Computed properties of K2HgSiS4 (I-42m)

This crystal was derived from Ag2HgSiS4 (I-42m; itself a constructed crystal) by replacing Ag by K.

Method
Structure relaxed by r2SCAN in our DFT code. Relaxed separately: the hybrid HSE06 (our DFT code), PBEsol (our DFT code) and the hybrid HISS+SOC (our DFT code).

Computing times, on virtual CPUs of a shared AMD EPYC server
Method | k-points | One run
r2SCAN (our DFT code) | 6×6×6 | 60 s on 1 CPU
r2SCAN (VASP) | 6×6×6 | not given
PBEsol (our DFT code) | 6×6×6 | 45 s on 1 CPU
r2SCAN+D4 (VASP) | 6×6×6 | not given
MS1 (VASP) | 6×6×6 | not given
HSE06 (our DFT code) | 3×3×3 | 82 s on 1 CPU
HISS+SOC (our DFT code) | 3×3×3 | 3.8 min on 2 CPUs
One run is the wall time to compute the 8-atom cell from scratch, at fixed geometry with those k-points, plus any analysis of its bands, orbitals and charges, which differs between methods. Semilocal runs correct the energies, forces and stresses of HSE06 (our DFT code) and HISS+SOC (our DFT code) for a coarse k-mesh, and a single run's time leaves them out.

The cell's proportions changed by 26% as it relaxed. A machine-learned potential finds that this structure, once disturbed, distorts and gains at least 71 meV per atom. The formation energy's elemental references include the S8 molecule. HISS is a doubly range-separated hybrid on PBE, with exact exchange only at middle range. The HSE06 k-mesh is coarse, which can put its gap about 0.1 eV off.

Structure
data_K2HgSiS4
_symmetry_space_group_name_H-M 'I-42m'
_symmetry_Int_Tables_number 121
_cell_length_a 5.594
_cell_length_b 5.594
_cell_length_c 14.425
_cell_angle_alpha 90
_cell_angle_beta 90
_cell_angle_gamma 90
loop_
_atom_site_label
_atom_site_fract_x
_atom_site_fract_y
_atom_site_fract_z
Si1 0 0 0.5
S1 0.2871 0.2871 0.091
K1 0 0.5 0.25
Hg1 0 0 0

K has 4 S at 3.04 Å; Si has 4 S at 2.13 Å; Hg has 4 S at 2.62 Å.

Properties
Property | r2SCAN | HSE06 | PBEsol | HISS+SOC
Band gap (eV) | 1.29 | 1.99 | 1.00 | 2.57
Formation energy (eV/atom) | −0.906 | −0.853 | −0.785 | n/a
Volume per atom (Å³) | 28.21 | 28.24 | 27.52 | 27.60
Mean static permittivity | n/a | n/a | 9.4 | n/a
Harmonic-mean electron mass (m_e) | 0.273 | 0.275 | 0.260 | 0.288
Harmonic-mean hole mass (m_e) | 1.54 | 1.52 | 1.49 | 1.42
Mean electronic permittivity | n/a | n/a | 4.86 | n/a

In r2SCAN the gap is indirect; the valence edge is mainly S p.

Stability
At 0 K, r2SCAN finds no imaginary vibration at the zone centre, though PBEsol finds it unstable against strain.